Relaxed structures: amorphous SiO2/HfO2 with an oxide layer of 50% Ag and 50% La

Each slab has the added oxide between SiO2 below and HfO2 above. Learned potentials melted, quenched and relaxed it. DFT then relaxed only its middle, for up to 12 steps.

A slab (Ag4Hf24La4O104Si24), relaxed in r2SCAN:
160
Lattice="10.5 0 0 0 10.5 0 0 0 29" pbc="T T F"
O 4.016 4.548 5.254
O 9.2 5.596 5.326
O 5.059 8.904 5.335
O 1.372 5.433 5.373
O 3.246 7.139 5.434
O 6.581 5.103 5.46
O 7.426 7.683 5.499
O 5.934 2.507 5.618
O 7.062 10.428 5.572
O 8.515 2.015 5.721
O 2.529 9.743 5.712
Si 2.9 5.617 5.841
O 0.161 3.307 5.894
Si 5.436 4.038 5.926
Si 7.759 6.128 5.908
O 0.315 0.647 6.024
Si 0.003 4.905 6.047
Si 3.629 8.592 6.005
Si 6.535 8.962 6.001
Si 7.073 1.446 6.152
Si 9.963 1.967 6.424
Si 1.467 10.311 6.797
O 5.168 4.098 7.541
O 2.956 5.472 7.467
O 7.894 6.068 7.519
O 0.84 8.974 7.516
O 10.377 5.223 7.646
O 3.792 8.636 7.642
O 6.391 8.9 7.64
O 7.075 1.338 7.77
O 2.117 0.875 7.871
O 9.82 1.981 8.044
O 5.305 6.587 8
O 4.625 1.343 8.35
Si 4.356 5.309 8.265
Si 5.158 8.145 8.383
Si 9.157 5.873 8.499
Si 0.026 8.715 8.901
Si 3.148 1.4 8.975
Si 6.121 1.649 8.992
O 9.722 7.328 8.993
O 9.517 9.989 8.991
Si 9.886 1.024 9.403
O 6.71 3.003 9.617
O 2.857 2.774 9.698
O 8.493 5.021 9.748
O 3.905 5.137 9.766
O 6.117 0.421 10.047
O 5.011 8.543 9.954
O 0.88 0.932 10.123
O 1.131 8.837 10.112
O 3.304 0.111 10.156
Si 2.774 4.218 10.524
O 8.95 1.399 10.641
Si 7.444 4.091 10.605
Si 4.913 10.017 10.607
O 1.311 4.753 10.703
Si 1.674 10.192 10.821
O 6.173 4.836 11.313
O 5.355 2.391 11.918
O 8.213 3.408 11.874
O 3.543 4.082 11.969
Si 8.658 1.859 12.201
O 5.045 10.195 12.181
Si 5.147 3.988 12.294
O 1.882 10.158 12.356
O 7.37 0.958 12.729
Si 5.754 1.087 12.788
Ag 1.099 4.945 12.804
O 9.732 1.689 13.365
O 5.335 4.37 13.819
Ag 1.274 8.986 13.924
O 5.15 1.239 14.239
O 1.733 4.622 14.787
La 2.68 2.479 14.862
Ag 2.878 6.343 15.342
La 9.401 0.844 15.637
O 3.094 0.163 15.777
La 6.284 4.647 15.861
O 7.534 6.548 16.014
O 1.146 8.625 16.026
La 5.723 0.172 16.148
Ag 0.229 5.384 16.087
O 7.769 9.55 16.122
O 3.856 8.185 16.21
O 0.878 2.08 16.338
O 4.353 2.99 16.297
O 7.522 2.144 16.387
Si 2.616 9.266 16.351
Hf 7.907 7.851 17.355
O 5.327 6.087 17.693
O 9.742 6.546 17.66
O 9.519 1.281 18.019
O 2.458 9.262 18.022
O 9.507 3.827 18.101
O 2.404 3.951 18.078
O 2.445 6.691 18.097
O 6.054 8.794 18.082
O 9.575 9.064 18.065
Hf 4.208 2.798 18.233
O 6.149 3.725 18.178
Hf 0.804 2.531 18.335
Hf 4.269 7.643 18.3
Hf 0.696 7.796 18.305
O 5.394 1.069 18.378
Hf 7.882 2.566 18.359
O 2.724 1.482 18.585
O 7.664 6.401 19.18
Hf 5.998 5.27 19.545
Hf 9.41 5.298 19.505
Hf 2.417 5.266 19.612
Hf 6.139 10.16 19.646
Hf 9.437 10.404 19.582
O 7.681 1.068 19.699
Hf 2.336 10.416 19.7
O 0.65 1.077 19.841
O 0.628 6.415 19.815
O 4.233 3.876 20.022
O 4.27 6.464 19.952
O 0.774 9.062 20.031
O 4.215 9.314 20.012
O 0.755 3.882 20.054
O 7.788 3.944 20.081
O 7.807 9.105 20.126
O 2.495 5.052 21.724
O 5.997 5.054 21.723
O 9.495 5.052 21.722
O 2.494 10.305 21.735
O 5.997 10.303 21.733
O 9.493 10.304 21.738
O 2.495 2.524 21.922
O 5.993 2.525 21.923
O 9.494 2.525 21.924
O 2.495 7.778 21.927
O 5.994 7.777 21.927
O 9.495 7.777 21.928
Hf 0.745 3.639 22.205
Hf 4.244 3.638 22.207
Hf 7.743 3.639 22.205
Hf 0.745 8.892 22.22
Hf 4.245 8.89 22.218
Hf 7.745 8.891 22.218
Hf 2.494 1.055 23.317
Hf 5.994 1.053 23.317
Hf 9.493 1.057 23.319
Hf 2.494 6.3 23.31
Hf 5.994 6.3 23.31
Hf 9.494 6.299 23.31
O 0.745 2.2 23.734
O 4.243 2.198 23.738
O 7.742 2.2 23.735
O 0.744 5.004 23.68
O 4.246 5.004 23.68
O 7.747 5.005 23.68
O 0.745 7.444 23.739
O 4.243 7.444 23.739
O 7.742 7.445 23.738
O 0.746 10.258 23.695
O 4.249 10.256 23.692
O 7.742 10.258 23.694

A slab (Ag4Hf24La4O104Si24), relaxed in r2SCAN:
160
Lattice="10.5 0 0 0 10.5 0 0 0 29" pbc="T T F"
O 6.726 3.791 5.082
O 4.233 2.712 5.152
O 1.91 1.123 5.542
O 9.252 4.657 5.578
O 4.84 5.424 5.746
Si 5.255 3.833 5.767
O 0.233 6.815 5.895
O 0.331 9.541 5.917
Si 3.357 1.663 6.068
Si 7.985 3.82 6.11
O 4.16 0.255 6.296
O 8.288 2.269 6.429
O 8.543 8.26 6.371
Si 10.364 5.351 6.534
Si 10.164 8.204 6.53
Si 1.011 0.326 6.643
O 1.026 4.237 6.676
O 6.202 9.382 6.77
O 4.175 7.852 6.902
Si 4.406 6.244 7.112
Si 4.647 9.438 7.149
O 10.489 1.35 7.348
O 2.946 2.609 7.349
O 5.408 3.419 7.364
Si 7.622 9.087 7.424
O 7.623 4.59 7.5
O 3.037 5.492 7.502
Si 8.918 1.454 7.667
Si 2.288 4.052 7.678
O 8.337 10.475 7.76
O 1.908 10.267 7.867
O 9.9 5.67 8.066
O 10.433 8.205 8.144
O 5.475 5.844 8.32
Si 6.268 4.406 8.353
O 4.267 9.809 8.69
O 7.386 8.302 8.809
O 8.599 2.178 9.064
Si 10.288 6.881 9.072
O 2.052 4.023 9.295
Si 2.731 10.081 9.289
O 6.566 3.785 9.796
O 1.08 6.412 9.858
O 2.462 8.673 10.136
O 2.315 0.795 10.233
O 9.244 7.154 10.252
Si 8.026 8.197 10.266
Si 7.744 2.789 10.353
Si 2.02 5.235 10.413
O 3.353 6.148 10.734
O 8.469 9.693 10.666
O 7.006 1.476 10.976
La 0.608 2.104 11.203
Si 3.227 7.731 11.212
O 7.021 7.576 11.341
O 8.73 3.491 11.401
O 4.618 8.489 11.524
Si 7.801 0.255 11.713
O 1.39 4.426 11.653
Si 6.032 8.416 12.298
O 9.084 0.846 12.464
O 6.635 9.925 12.507
O 2.505 7.589 12.679
Ag 0.475 5.751 13.04
O 1.518 1.745 13.103
Ag 7.827 4.064 13.352
O 5.929 7.649 13.683
La 3.106 1.162 14.305
Si 2.436 7.833 14.295
Ag 9.394 0.883 14.469
O 2.355 9.437 14.511
O 1.082 6.975 14.76
O 6.772 4.71 15.223
O 3.561 7.15 15.285
O 6.018 2.149 15.466
O 6.596 9.916 15.632
O 1.871 2.584 15.798
La 5.944 7.628 15.79
La 1.971 5.235 16.031
Si 5.908 3.69 16.1
Si 5.927 0.703 16.28
O 4.314 4.167 16.295
Ag 1.137 9.521 16.255
O 4.291 0.455 16.418
O 10.058 1.058 16.435
Si 0.529 2.362 16.636
O 10.33 3.84 16.647
O 6.226 3.563 17.743
O 6.259 0.992 17.879
O 2.949 5.882 18.119
O 8.26 5.985 18.143
O 0.822 2.051 18.237
O 0.307 6.022 18.16
O 5.481 6.109 18.192
O 5.479 9.008 18.225
O 0.272 9.257 18.224
O 8.305 9.331 18.198
O 8.646 2.405 18.34
O 2.965 9.205 18.255
Hf 4.307 4.24 18.446
Hf 4.222 0.355 18.491
Hf 9.489 0.546 18.549
O 3.614 2.319 18.529
Hf 9.421 4.31 18.488
Hf 9.405 7.642 18.661
Hf 4.117 7.564 18.781
Hf 6.922 2.368 19.512
Hf 6.831 5.866 19.741
Hf 6.849 9.422 19.723
Hf 1.552 5.824 19.779
Hf 1.577 9.326 19.806
Hf 1.936 2.32 19.866
O 2.761 4.185 19.944
O 7.955 4.165 19.944
O 2.761 0.484 20.031
O 7.997 0.626 19.975
O 7.933 7.625 20.047
O 0.199 4.135 20.091
O 5.457 4.101 20.143
O 0.196 0.505 20.201
O 5.441 0.533 20.184
O 2.661 7.533 20.16
O 0.145 7.588 20.242
O 5.409 7.55 20.305
O 1.333 2.334 21.878
O 6.583 2.337 21.878
O 1.33 5.825 21.88
O 6.582 5.827 21.88
O 1.329 9.325 21.876
O 6.579 9.33 21.874
O 4.055 2.327 22.078
O 9.304 2.329 22.072
O 4.053 5.825 22.079
O 9.303 5.827 22.076
O 4.051 9.323 22.072
O 9.302 9.329 22.066
Hf 5.164 0.575 22.36
Hf 10.417 0.578 22.358
Hf 5.17 4.077 22.366
Hf 10.419 4.078 22.362
Hf 5.165 7.575 22.362
Hf 10.416 7.577 22.359
Hf 2.581 2.324 23.465
Hf 7.831 2.326 23.462
Hf 2.579 5.822 23.467
Hf 7.831 5.827 23.465
Hf 2.578 9.321 23.463
Hf 7.83 9.327 23.458
O 1.282 0.579 23.832
O 6.534 0.581 23.831
O 1.286 4.077 23.84
O 6.537 4.08 23.841
O 1.282 7.574 23.835
O 6.534 7.582 23.833
O 3.723 0.569 23.885
O 8.975 0.575 23.883
O 3.729 4.073 23.892
O 8.978 4.076 23.885
O 3.724 7.574 23.89
O 8.975 7.58 23.884

A slab (Ag4Hf24La4O104Si24), relaxed in r2SCAN:
160
Lattice="10.5 0 0 0 10.5 0 0 0 30" pbc="T T F"
O 2.177 1.953 5.437
O 4.917 3.121 5.699
O 10.025 1.533 5.855
O 7.594 2.522 5.951
O 1.139 9.95 5.957
O 7.888 10.375 6.084
Si 1.027 1.058 6.215
Si 3.613 2.255 6.21
O 4.228 0.771 6.384
Si 8.544 1.323 6.5
Si 6.32 3.353 6.536
O 6.665 4.953 6.544
O 7.317 7.693 6.481
O 0.892 7.412 6.696
O 9.104 5.886 6.817
O 3.289 8.769 6.835
O 0.946 4.78 7.038
Si 1.653 8.799 7.004
Si 7.544 6.204 7.124
Si 7.343 9.203 7.084
Si 0.102 6.146 7.346
Si 4.272 9.977 7.354
O 3.107 3.1 7.51
O 5.803 9.532 7.476
O 1.308 1.248 7.821
O 6.145 2.661 8.015
Si 2.081 4.221 8.045
O 8.712 1.345 8.144
O 3.034 5.487 8.401
O 8.376 9.32 8.364
O 1.35 9.315 8.546
O 3.615 0.023 8.739
O 7.179 6.339 8.703
Si 2.012 0.276 8.932
O 10.498 6.438 8.925
Si 8.544 0.18 9.268
O 4.607 7.307 9.34
O 1.438 3.603 9.4
Si 6.502 2.232 9.596
O 7.011 0.675 9.736
Si 3.847 5.883 9.705
Si 6.018 6.558 9.76
O 5.284 5.104 9.949
O 1.652 0.978 10.309
O 7.751 3.062 10.327
O 5.112 2.361 10.432
Si 10.119 6.412 10.499
O 9.412 0.022 10.58
Si 1.431 2.561 10.623
O 9.463 4.953 10.562
O 8.976 7.462 10.959
O 3.062 5.756 11.068
O 6.407 7.286 11.123
Si 9.016 3.579 11.23
O 10.451 2.679 11.305
O 0.812 6.715 11.539
O 2.645 2.847 11.657
Si 4.244 2.336 11.813
Si 7.734 7.704 11.952
O 7.544 9.332 12.117
Si 8.857 10.34 12.135
Si 2.275 6.523 12.261
O 4.228 0.876 12.466
O 4.753 3.473 12.845
O 8.794 3.845 12.797
O 3.072 7.834 12.765
O 10.074 9.491 12.81
O 8.531 1.196 12.873
Ag 6.751 3.895 13.195
La 4.877 9.399 13.19
O 7.583 7.015 13.375
O 2.131 5.609 13.595
La 10.357 2.35 13.976
Ag 9.213 5.986 14.329
Si 0.06 9.517 14.361
O 1.643 9.703 14.429
La 3.485 3.949 14.699
Ag 5.97 6.361 14.718
O 6.14 10.377 15
O 9.597 0.066 15.143
O 10.276 8.131 15.226
O 10.46 4.5 15.275
La 2.266 7.449 15.334
O 1.871 2.363 15.511
O 4.266 8.7 15.479
O 8.786 2.669 15.649
Ag 3.137 0.284 15.678
Hf 7.203 1.417 15.75
O 5.567 2.683 15.709
O 4.132 5.864 15.81
O 7.374 7.81 16.331
Si 9.519 3.932 16.476
Hf 5.841 9.054 16.72
Hf 9.2 9.016 16.782
O 8.346 4.885 16.997
O 7.65 10.32 17.07
O 3.694 1.44 17.534
Hf 1.849 2.582 17.501
O 0.028 3.336 17.602
O 3.248 3.995 17.563
O 0.152 10.098 17.612
O 7.052 2.084 17.657
Hf 5.23 2.93 17.708
O 2.291 7.008 17.783
Hf 7.293 6.278 17.93
O 5.452 7.354 17.883
Hf 4.008 5.957 17.999
O 9.176 7.384 18.017
O 5.771 4.793 18.14
O 5.515 10.078 18.495
Hf 7.236 0.688 19.164
Hf 3.774 0.397 19.308
O 1.784 1.485 19.28
Hf 10.474 0.205 19.476
O 5.4 1.955 19.541
O 2.962 9.18 19.487
O 8.532 9.604 19.497
O 9.023 1.677 19.551
Hf 1.958 7.487 19.807
O 7.593 6.304 19.909
O 3.497 6.067 19.994
Hf 9.218 7.692 19.999
O 0.254 6.269 20.143
O 0.402 8.867 20.204
O 0.258 3.582 21.043
O 3.721 3.545 21.061
O 7.258 3.583 21.051
O 3.676 1.019 21.249
O 7.14 1.012 21.243
O 0.284 1.089 21.343
Hf 1.971 2.606 21.539
Hf 5.506 2.636 21.543
Hf 9.013 2.601 21.473
O 1.981 7.019 21.882
O 5.483 7.018 21.877
O 8.996 7.015 21.881
Hf 0.253 5.481 22.081
Hf 3.753 5.485 22.079
Hf 7.258 5.482 22.079
O 5.492 9.591 22.547
O 2.002 4.496 22.578
O 5.503 4.499 22.576
O 9.002 4.492 22.586
O 1.986 9.589 22.559
O 8.986 9.585 22.562
Hf 0.232 0.188 23.106
Hf 3.733 0.19 23.096
Hf 7.234 0.19 23.108
O 1.992 1.526 23.261
O 5.49 1.526 23.263
O 8.993 1.522 23.279
Hf 1.989 7.921 23.688
Hf 5.49 7.926 23.683
Hf 8.992 7.918 23.689
O 0.243 6.667 23.826
O 3.743 6.671 23.82
O 7.243 6.673 23.817
O 0.238 9.108 24.408
O 3.745 9.113 24.399
O 7.232 9.111 24.408

A slab (Ag4Hf24La4O104Si24), relaxed in r2SCAN:
160
Lattice="10.5 0 0 0 10.5 0 0 0 29" pbc="T T F"
O 4.544 0.043 5.335
O 7.251 0.693 5.251
O 0.292 7.362 5.282
O 1.915 9.595 5.407
O 9.718 9.804 5.367
O 3.735 7.748 5.476
O 5.562 2.706 5.725
O 0.119 4.393 5.7
Si 5.759 1.071 5.888
Si 0.486 8.895 5.851
Si 3.477 9.357 5.857
Si 8.717 0.44 5.983
O 9.642 1.796 5.981
O 4.323 5.068 5.981
Si 0.344 5.976 6.178
Si 3.5 6.407 6.438
Si 5.507 4.121 6.597
Si 10.071 3.192 6.694
O 6.832 5.11 6.729
O 1.92 6.02 6.656
O 9.479 6.137 7.108
O 5.866 0.78 7.484
O 8.721 3.647 7.459
O 0.529 8.757 7.486
O 3.595 9.379 7.486
O 8.28 10.356 7.455
Si 8.234 5.179 7.596
O 0.654 3.058 7.91
O 4.152 6.838 7.865
O 6.113 8.684 7.871
O 5.189 3.599 8.105
Si 6.819 10.139 8.138
Si 4.563 8.34 8.29
O 0.574 0.648 8.482
O 2.939 2.178 8.667
Si 0.458 9.596 8.858
Si 1.286 2.016 8.969
Si 4.033 3.244 9.156
O 8.049 5.484 9.173
Ag 1.217 5.542 9.394
O 1.748 9.171 9.677
O 9.584 9.312 9.666
O 7.027 10.159 9.707
O 4.566 8.562 9.875
O 8.835 1.223 10.436
O 1.066 2.409 10.489
O 3.935 3.975 10.491
Si 8.463 10.146 10.48
O 10.094 4.504 10.689
Si 8.488 4.957 10.669
O 2.402 6.784 10.673
O 7.684 3.575 10.996
Si 1.942 8.278 11.01
Si 4.644 8.592 11.529
Si 8.298 2.203 11.627
Si 0.377 3.367 11.679
O 8.221 6.116 11.73
O 0.542 8.41 11.802
O 3.082 9.078 11.888
O 8.151 9.646 11.982
O 5.53 9.84 12.065
O 4.882 7.175 12.183
O 9.691 2.516 12.396
O 7.15 1.461 12.485
La 3.418 5.399 12.537
O 1.524 3.852 12.639
Si 6.894 10.345 12.821
Si 0.5 7.771 13.292
Si 8.534 6.1 13.38
O 1.47 6.501 13.357
Ag 2.785 0.184 13.524
O 9.471 4.88 13.742
O 9.452 7.473 13.683
O 7.171 6.189 14.203
O 1.133 8.92 14.284
O 6.798 10.111 14.375
O 3.612 4.465 14.895
Ag 7.908 3.068 15.006
O 3.587 1.333 15.111
La 0.924 4.793 15.132
Ag 8.26 8.578 15.575
O 9.899 3.151 15.828
Si 1.492 8.44 15.816
La 5.863 5.518 15.928
O 5.923 3.046 15.958
O 2.206 6.978 15.988
La 4.939 10.146 15.973
Hf 3.671 2.968 16.238
O 6.141 8.061 16.447
O 0.01 8.378 16.528
O 2.68 9.282 16.536
O 1.789 3.393 16.923
Hf 10.325 2.612 17.609
O 7.462 4.64 17.562
O 4.953 1.239 17.735
O 0.786 0.921 17.752
O 4.611 3.906 17.854
O 8.268 1.798 17.986
Hf 6.439 2.882 18.027
O 4.65 6.459 17.989
Hf 2.874 7.568 18.045
O 1.124 6.331 18.102
O 8.208 7.109 18.209
Hf 6.235 7.897 18.425
Hf 10.137 7.816 18.466
O 4.37 8.991 18.613
O 9.976 4.136 19.001
O 1.5 8.744 19.009
O 6.746 9.682 19.077
O 9.602 9.543 19.289
Hf 8.086 5.356 19.398
Hf 1.067 0.141 19.501
Hf 4.765 0.262 19.493
Hf 8.238 0.497 19.556
Hf 4.51 5.046 19.575
O 6.421 4.089 19.738
Hf 1.193 5.089 19.656
O 2.82 4.025 19.791
O 2.924 0.941 19.943
O 6.389 1.494 20
O 2.958 6.591 19.97
O 6.406 6.621 20.021
O 10.005 1.462 20.078
O 9.916 6.519 20.078
O 1.171 0.18 21.681
O 4.668 0.177 21.682
O 8.166 0.18 21.679
O 1.169 5.43 21.683
O 4.669 5.428 21.681
O 8.166 5.43 21.684
O 1.169 2.707 21.876
O 4.668 2.704 21.877
O 8.168 2.706 21.876
O 1.168 7.955 21.875
O 4.668 7.952 21.876
O 8.167 7.955 21.876
Hf 2.918 1.589 22.168
Hf 6.418 1.589 22.167
Hf 9.918 1.592 22.163
Hf 2.917 6.839 22.165
Hf 6.417 6.839 22.167
Hf 9.917 6.84 22.168
Hf 1.17 4.175 23.267
Hf 4.669 4.174 23.265
Hf 8.168 4.175 23.267
Hf 1.169 9.425 23.263
Hf 4.668 9.423 23.266
Hf 8.168 9.425 23.263
O 2.917 0.216 23.639
O 6.419 0.216 23.638
O 9.917 0.218 23.633
O 2.919 5.466 23.638
O 6.416 5.466 23.639
O 9.918 5.468 23.64
O 2.918 3.025 23.694
O 6.419 3.025 23.693
O 9.918 3.027 23.691
O 2.917 8.275 23.69
O 6.418 8.275 23.692
O 9.918 8.278 23.691

A slab (Ag4Hf24La4O104Si24), relaxed in r2SCAN:
160
Lattice="10.5 0 0 0 10.5 0 0 0 29" pbc="T T F"
O 6.674 5.241 5.329
O 9.338 4.465 5.47
O 5.724 2.921 5.574
O 8.583 6.984 5.559
O 5.652 0.36 5.703
O 0.932 2.723 5.846
O 3.814 4.537 5.784
O 0.122 8.522 5.801
O 7.84 9.416 5.797
O 5.369 8.294 5.949
O 1.144 0.239 6.044
Si 5.435 4.437 6.028
Si 8.158 5.497 5.959
O 3.397 1.702 6.137
O 3.029 6.829 6.165
Si 9.041 8.372 6.215
Si 5.002 1.686 6.319
Si 0.051 3.935 6.424
Si 6.322 9.556 6.363
Si 1.845 1.586 6.546
O 1.177 5.092 6.646
Si 1.333 9.261 6.648
Si 2.759 5.348 6.747
O 2.973 9.179 6.691
Si 4.019 7.942 6.781
O 5.596 4.886 7.59
O 8.157 5.403 7.586
O 9.838 3.473 7.818
O 8.956 8.503 7.837
O 5.412 1.902 7.865
O 6.14 9.698 7.981
O 1.737 1.59 8.166
O 4.577 7.365 8.218
O 0.969 8.95 8.204
O 3.217 5.222 8.33
Si 8.679 4.283 8.637
Si 4.744 5.787 8.643
Si 9.995 9.21 8.849
O 9.903 0.354 8.899
O 7.448 3.324 9.095
Si 6.11 2.389 9.265
Si 0.885 0.99 9.436
Si 5.99 10.051 9.517
O 9.304 5.282 9.805
O 6.62 0.982 9.928
O 4.426 10.091 9.939
O 9.842 8.196 10.137
O 5.16 3.211 10.242
O 5.023 5.951 10.216
O 6.836 8.906 10.234
O 1.808 10.341 10.213
O 0.49 2.042 10.582
Si 9.457 6.663 10.72
O 3.183 7.943 10.763
Si 3.141 9.582 10.771
O 7.932 6.837 11.321
Si 4.282 6.889 11.361
Ag 3.591 2.656 11.512
Ag 6.607 4.458 11.579
Si 6.99 8.115 11.622
O 0.001 6.458 11.907
O 5.49 7.695 12.078
Si 0.441 2.172 12.235
O 3.337 9.998 12.335
O 3.654 5.865 12.412
O 0.346 3.734 12.539
O 1.991 1.697 12.698
O 7.541 9.118 12.737
O 9.889 1.241 13.018
Si 2.572 0.371 13.519
Hf 0.33 5.408 13.621
O 6.41 2.478 13.734
O 7.134 5.14 13.675
La 9.621 9.256 13.822
La 6.038 0.215 13.856
Si 3.675 5.721 14.065
O 1.393 10.055 14.258
Si 6.258 3.952 14.38
O 4.674 4.441 14.384
O 2.133 5.405 14.41
O 3.771 0.803 14.485
O 9.581 6.957 14.488
O 4.191 7.087 14.722
O 9.714 4.417 14.918
O 8.291 10.436 15.209
La 9.11 2.23 15.34
Hf 8.235 5.724 15.439
O 7.044 3.884 15.813
O 5.888 9.729 15.845
Ag 4.089 2.55 15.895
O 6.731 6.87 16.2
O 0.694 2.243 16.384
Hf 4.92 7.987 16.352
La 1.522 10.42 16.801
O 3.373 9.102 17.048
O 3.481 4.229 17.324
Hf 7.256 10.124 17.341
O 8.627 5.442 17.44
O 8.409 1.368 17.46
O 8.681 8.572 17.584
O 2.867 1.486 17.711
Hf 1.699 3.319 17.783
O 4.223 6.831 17.817
Ag 6.449 3.142 18.081
O 0.798 5.083 18.096
Hf 7.226 6.85 18.214
O 6.136 8.568 18.167
O 5.831 0.952 18.261
O 1.14 8.213 18.461
O 0.188 0.05 18.706
O 6.132 5.319 18.875
Hf 3.053 8.22 18.882
Hf 4.165 5.09 19.005
Hf 4.149 1.304 19.203
Hf 9.375 1.481 19.238
O 0.315 2.909 19.214
Hf 9.688 4.809 19.15
Hf 9.843 8.729 19.201
O 3.29 3.186 19.66
O 8.338 3.268 19.664
O 8.736 6.753 19.659
O 3.214 10.11 19.695
O 8.348 10.18 19.697
O 2.909 6.455 19.809
O 4.375 1.404 21.348
O 4.369 4.907 21.343
O 9.62 4.921 21.349
O 9.626 1.412 21.352
O 4.376 8.402 21.351
O 9.628 8.426 21.36
O 1.845 1.41 21.545
O 7.095 1.411 21.548
O 1.839 4.91 21.536
O 7.092 4.916 21.543
O 1.846 8.413 21.548
O 7.098 8.415 21.555
Hf 2.956 3.161 21.825
Hf 8.205 3.165 21.829
Hf 2.959 6.659 21.826
Hf 8.21 6.665 21.839
Hf 2.961 10.161 21.831
Hf 8.214 10.165 21.843
Hf 0.372 1.414 22.937
Hf 5.621 1.408 22.936
Hf 0.372 4.914 22.933
Hf 5.617 4.909 22.931
Hf 0.377 8.415 22.943
Hf 5.623 8.408 22.939
O 4.32 3.16 23.302
O 9.571 3.172 23.303
O 4.324 6.653 23.305
O 9.579 6.669 23.313
O 4.326 10.157 23.309
O 9.577 10.173 23.323
O 1.515 3.164 23.355
O 6.762 3.161 23.354
O 1.521 6.66 23.354
O 6.767 6.658 23.364
O 1.521 10.165 23.36
O 6.767 10.162 23.366

A slab (Ag4Hf24La4O104Si24), relaxed in r2SCAN:
160
Lattice="10.5 0 0 0 10.5 0 0 0 29" pbc="T T F"
O 3.771 7.743 5.242
O 9.585 5.311 5.345
O 9.933 0.17 5.52
O 9.465 2.635 5.468
O 1.26 6.575 5.519
O 5.697 9.625 5.522
O 1.648 9.165 5.619
O 7.476 1.032 5.882
Si 2.315 7.725 5.938
O 9.752 8.157 5.898
O 6.062 6.858 6.013
Si 5.131 8.196 6.029
Si 10.224 6.617 6.083
Si 9.016 1.282 6.236
O 4.958 1.707 6.219
Si 0.182 9.459 6.235
Si 6.038 0.501 6.345
Si 9.757 3.975 6.273
O 5.662 4.224 6.587
O 0.708 3.971 6.99
Si 4.71 3.021 7.157
O 3.136 3.356 7.185
Si 5.891 5.716 7.187
O 8.655 4.036 7.462
O 2.402 7.455 7.548
O 4.741 8.423 7.599
O 9.818 6.382 7.655
O 0.458 9.829 7.811
O 6.136 0.165 7.905
O 9.345 1.273 7.856
Si 1.774 3.389 8.055
O 4.539 5.926 8.078
O 7.151 5.95 8.176
Si 8.667 5.42 8.296
Si 3.788 7.325 8.355
O 1.317 1.88 8.486
Si 0.189 0.711 8.645
O 5.104 2.772 8.701
O 1.785 4.287 9.365
Si 5.771 10.353 9.426
O 4.142 10.31 9.499
O 9.01 5.41 9.849
Ag 0.477 7.331 9.814
O 3.529 7.81 9.877
Si 5.928 2.628 10.115
O 10.331 0.324 10.173
O 7.333 3.464 10.191
O 6.388 9.029 10.187
O 6.373 1.087 10.281
Si 3.482 9.308 10.609
O 10.14 3.33 10.85
Si 1.131 4.124 10.856
Si 8.649 4.195 10.863
O 2.01 9.798 10.903
O 4.879 2.878 11.323
O 0.862 5.606 11.335
Si 0.489 9.985 11.434
O 2.252 3.344 11.756
O 10.355 8.553 11.77
Si 5.992 8.835 11.785
O 4.103 5.262 11.851
O 4.503 9.542 11.865
Si 3.801 3.717 12.205
O 5.683 7.285 12.171
O 8.418 4.535 12.376
O 2.937 7.496 12.571
Si 4.263 6.641 12.672
O 0.446 0.445 12.767
O 6.878 9.62 12.854
La 0.857 6.711 13.284
La 9.407 2.746 13.444
O 4.042 3.5 13.776
Ag 8.504 8.655 13.759
O 2.929 0.358 13.934
O 7.309 2.177 14.148
Si 1.393 0.569 14.174
La 5.155 0.525 14.277
O 0.246 4.654 14.349
O 4.401 6.279 14.327
O 1.054 2.132 14.502
O 9.804 7.535 15.055
O 4.797 8.795 15.233
O 0.693 10.127 15.301
O 2.338 7.671 15.364
Ag 8.163 6.079 15.46
Si 3.953 7.476 15.476
Hf 4.435 4.377 15.592
Hf 0.817 3.504 15.891
O 5.045 2.564 16.037
Hf 7.146 2.7 16.01
O 9.326 2.93 16.013
Ag 6.971 8.715 16.043
O 6.475 4.734 16.055
O 6.576 0.493 16.194
O 2.529 4.569 16.218
Hf 0.634 8.334 16.26
O 4.294 6.588 16.84
O 1.517 2.014 17.223
O 1.067 6.843 17.66
O 7.273 7.3 17.678
O 7.674 2.003 17.858
O 10.464 9.162 17.926
La 9.954 0.923 18.026
O 4.383 4.37 18.146
Hf 6.262 0.474 18.215
O 4.199 0.743 18.151
Hf 6.046 5.793 18.174
Hf 2.638 5.666 18.272
Hf 3.036 2.525 18.418
O 7.481 4.636 18.725
O 8.005 9.987 18.67
O 1.796 4.071 18.826
O 2.176 9.307 19.345
O 5.604 9.412 19.384
Hf 0.717 7.942 19.457
Hf 7.478 8.248 19.491
Hf 7.656 2.955 19.648
O 6.047 1.763 19.902
O 2.293 6.716 19.942
O 5.977 6.782 19.897
Hf 3.766 10.177 19.87
O 2.595 1.47 19.998
O 9.325 1.94 19.953
O 9.3 7.395 19.957
O 0.594 3.107 21.644
O 4.1 3.106 21.638
O 7.598 3.108 21.641
O 0.599 8.358 21.654
O 4.101 8.359 21.654
O 7.603 8.361 21.656
O 0.599 0.58 21.842
O 4.099 0.579 21.841
O 7.599 0.58 21.849
O 0.6 5.832 21.842
O 4.1 5.832 21.837
O 7.599 5.835 21.843
Hf 2.349 1.696 22.125
Hf 5.849 1.695 22.126
Hf 9.348 1.698 22.13
Hf 2.35 6.949 22.135
Hf 5.85 6.95 22.134
Hf 9.35 6.95 22.136
Hf 0.599 4.361 23.228
Hf 4.099 4.359 23.223
Hf 7.597 4.359 23.227
Hf 0.599 9.614 23.237
Hf 4.098 9.614 23.238
Hf 7.599 9.612 23.241
O 2.35 3.068 23.594
O 5.848 3.066 23.595
O 9.345 3.067 23.602
O 2.349 8.32 23.608
O 5.851 8.318 23.61
O 9.352 8.32 23.612
O 2.349 0.264 23.659
O 5.846 0.261 23.662
O 9.35 0.263 23.663
O 2.351 5.508 23.656
O 5.847 5.507 23.656
O 9.349 5.508 23.656
